Relaxed surfaces of LiAsS2Tm2 (P-3m1)

Miller indices refer to the conventional cell with roughly a = 3.9 Å, c = 9.4 Å. A slab's termination, or an adsorbate's site, needn't be the most stable one. Unless it was free, the lattice is the bulk crystal's, which may come from another functional.

A (01-12) slab (5 As, 5 Li, 10 S and 10 Tm atoms), relaxed in r2SCAN:
30
Lattice="3.928 0 0 0 11.6356 0 0 0 26.4943" pbc="T T F"
As 0 3.813 7.589
S 0 7.675 7.72
S 0 0.004 7.751
Tm 1.964 5.821 7.773
Tm 1.964 1.781 7.894
Li 1.964 9.91 7.938
Li 0 0.002 10.317
Tm 0 7.879 10.386
S 1.964 1.924 10.506
Tm 0 3.773 10.527
As 1.964 5.819 10.497
S 1.964 9.724 10.482
Li 1.964 1.989 13.247
S 0 3.907 13.216
As 0 7.807 13.247
Tm 1.964 9.862 13.17
S 0 0.071 13.278
Tm 1.964 5.752 13.325
Tm 0 0.205 15.967
S 1.964 2.054 15.988
S 1.964 5.89 16.012
As 1.964 9.795 15.998
Tm 0 7.735 16.108
Li 0 3.976 16.178
Tm 1.964 2.197 18.601
Li 1.964 5.704 18.556
S 0 3.974 18.744
Tm 1.964 9.793 18.722
S 0 7.939 18.774
As 0 0.165 18.906

A (0001) slab (4 As, 4 Li, 8 S and 8 Tm atoms), relaxed in r2SCAN:
24
Lattice="3.928 0 0 0 6.8035 0 0 0 34.1784" pbc="T T F"
Li 0 0.047 8.28
S 0 2.219 9.238
S 1.964 5.725 9.156
Tm 0 4.494 10.628
Tm 1.964 1.16 10.706
As 1.964 3.426 12.364
As 0 6.775 12.38
Tm 0 2.261 14.07
Tm 1.964 5.674 14.086
S 1.964 1.145 15.535
S 0 4.521 15.547
Li 1.964 3.404 17.067
Li 0 6.801 17.111
S 0 2.257 18.643
S 1.964 5.684 18.631
Tm 1.964 1.141 20.108
Tm 0 4.532 20.092
As 1.964 3.431 21.799
As 0 6.779 21.814
Tm 0 2.242 23.472
Tm 1.964 5.711 23.551
S 1.964 1.183 24.941
S 0 4.48 25.023
Li 1.964 3.354 25.899

A (01-13) slab (10 As, 10 Li, 20 S and 20 Tm atoms), relaxed in r2SCAN:
60
Lattice="7.8561 0 0 -1.964 13.9013 0 0 0 26.8492" pbc="T T F"
S -0.052 11.901 8.032
S 3.98 11.902 8.032
Li 5.892 13.372 8.009
Tm 1.965 10.146 8.464
Tm 5.891 10.076 8.491
As 0.018 8.121 8.685
As 3.909 8.119 8.684
Tm 1.959 6.2 9.41
Tm 5.897 6.209 9.399
S -0.004 4.43 9.605
S 3.932 4.445 9.614
Li 2.032 2.831 10.155
Li 5.832 2.84 10.156
S 0 0.617 10.253
S 3.927 0.664 10.353
Tm 0.032 12.725 10.593
Tm 3.896 12.726 10.593
As 1.964 10.706 11.132
As 5.892 10.707 11.133
Tm -0.002 8.7 11.568
Tm 3.93 8.7 11.565
S 1.964 6.889 11.924
S 5.892 6.887 11.918
Li -0.001 4.952 12.151
Li 3.929 4.986 12.158
S 1.953 3.112 12.678
S 5.903 3.112 12.68
Tm 0 1.269 12.913
Tm 3.928 1.276 12.936
As 0 13.194 13.425
As 3.928 13.194 13.425
Tm 1.964 11.218 13.936
Tm 5.892 11.211 13.913
S 0.011 9.375 14.171
S 3.917 9.375 14.169
Li 1.965 7.535 14.698
Li 5.891 7.5 14.691
S 0 5.598 14.926
S 3.928 5.599 14.931
Tm 1.967 3.787 15.281
Tm 5.89 3.787 15.284
As 0 1.781 15.718
As 3.928 1.78 15.716
Tm -0.032 13.663 16.256
Tm 3.96 13.662 16.256
S 5.893 11.823 16.496
S 1.964 11.869 16.596
Li 3.988 9.647 16.693
Li -0.068 9.656 16.694
S 5.888 8.042 17.235
S 1.968 8.056 17.244
Tm 0.005 6.286 17.439
Tm 3.923 6.277 17.45
As 1.946 4.366 18.164
As 5.911 4.368 18.165
Tm -0.001 2.34 18.385
Tm 3.929 2.411 18.358
S 2.016 0.585 18.817
S 5.84 0.584 18.817
Li 1.964 13.016 18.841

A (01-11) slab (10 As, 10 Li, 20 S and 20 Tm atoms), relaxed in r2SCAN:
60
Lattice="7.8561 0 0 -1.964 10.0335 0 0 0 31.3014" pbc="T T F"
Li 0.003 0.597 8.23
S 1.91 1.97 8.238
S 5.944 1.963 8.241
Tm 3.93 3.517 8.833
Tm -0.004 3.633 8.884
As 1.985 5.617 9.123
As 5.871 5.631 9.127
Tm 0.022 7.442 9.845
Tm 3.907 7.456 9.851
S 5.898 9.276 10.249
S 1.959 9.267 10.315
Li 2.083 1.122 10.596
Li 5.771 1.116 10.607
S 0 3.019 11.435
S 3.928 2.991 11.403
Tm 1.966 4.758 11.939
Tm 5.89 4.763 11.935
As -0.004 6.751 12.471
As 3.932 6.752 12.474
Tm 1.962 8.763 12.94
Tm 5.894 8.775 12.935
S 1.964 0.476 13.517
S 5.892 0.473 13.513
Li 0.003 2.32 14.012
Li 3.927 2.31 14.049
S 1.967 4.157 14.568
S 5.889 4.155 14.572
Tm 0 5.903 15.17
Tm 3.928 5.905 15.172
As 5.894 7.904 15.639
As 1.962 7.896 15.662
Tm 0 9.897 16.132
Tm 3.928 9.895 16.13
S -0.003 1.61 16.733
S 3.931 1.612 16.729
Li 1.961 3.447 17.29
Li 5.893 3.457 17.253
S 0 5.291 17.784
S 3.928 5.294 17.788
Tm 1.962 7.025 18.366
Tm 5.894 7.037 18.361
As 0.004 9.049 18.83
As 3.924 9.048 18.827
Tm -0.002 1.009 19.362
Tm 3.93 1.004 19.367
S 1.964 2.748 19.867
S 5.892 2.776 19.899
Li -0.119 4.645 20.706
Li 4.049 4.65 20.695
S 5.897 6.533 20.987
S 1.958 6.524 21.053
Tm 3.949 8.344 21.451
Tm -0.022 8.358 21.457
As 3.949 0.136 22.175
As -0.021 0.15 22.178
Tm 1.968 2.133 22.418
Tm 5.89 2.25 22.468
S 0.054 3.797 23.064
S 3.876 3.804 23.06
Li 1.961 5.17 23.072

A (01-13) slab (5 As, 5 Li, 10 S and 10 Tm atoms), relaxed in r2SCAN with the first 12 atoms held:
30
Lattice="3.928 0 0 -1.964 13.9013 0 0 0 26.4814" pbc="T T F"
As 1.964 10.697 11.115
Tm 0 8.706 11.598
S 1.964 6.88 11.902
Li 0 4.995 12.27
S 1.964 3.11 12.638
Tm 0 1.284 12.942
As 0 13.194 13.425
Tm 1.964 11.203 13.907
S 0 9.377 14.212
Li 1.964 7.492 14.58
S 0 5.607 14.947
Tm 1.964 3.781 15.252
S 0 11.971 7.996
Li 1.964 13.393 8.097
Tm 1.964 10.083 8.489
As 0 8.139 8.658
Tm 1.964 6.211 9.392
S 0 4.456 9.56
S 0 0.611 10.225
Li 1.964 2.908 10.181
Tm 0 12.719 10.706
As 0 1.764 15.668
Tm 0 13.642 16.368
S 1.964 11.821 16.457
Li 0 9.699 16.782
S 1.964 8.073 17.194
Tm 0 6.309 17.456
As 1.964 4.388 18.092
Tm 0 2.372 18.366
S 1.964 0.669 18.787

A (10-10) slab (5 As, 5 Li, 10 S and 10 Tm atoms), relaxed in r2SCAN:
30
Lattice="3.928 0 0 0 9.4392 0 0 0 33.4428" pbc="T T F"
S 1.964 1.035 8.159
Tm 0 2.478 8.935
As 1.964 4.452 9.815
Li 1.964 0.097 10.346
Tm 0 6.001 10.993
S 0 1.34 11.336
S 1.964 7.641 11.999
Tm 1.964 2.919 12.244
As 0 4.621 13.356
Li 0 9.376 13.416
Tm 1.964 6.382 14.382
S 1.964 1.497 14.561
S 0 7.862 15.494
Tm 0 2.981 15.653
Li 1.964 0 16.721
As 1.964 4.72 16.721
Tm 0 6.458 17.789
S 0 1.578 17.949
S 1.964 7.942 18.882
Tm 1.964 3.058 19.061
Li 0 0.063 20.026
As 0 4.818 20.087
Tm 1.964 6.52 21.199
S 1.964 1.799 21.444
S 0 8.099 22.107
Tm 0 3.438 22.45
Li 1.964 9.342 23.097
As 1.964 4.987 23.628
Tm 0 6.961 24.508
S 1.964 8.404 25.283
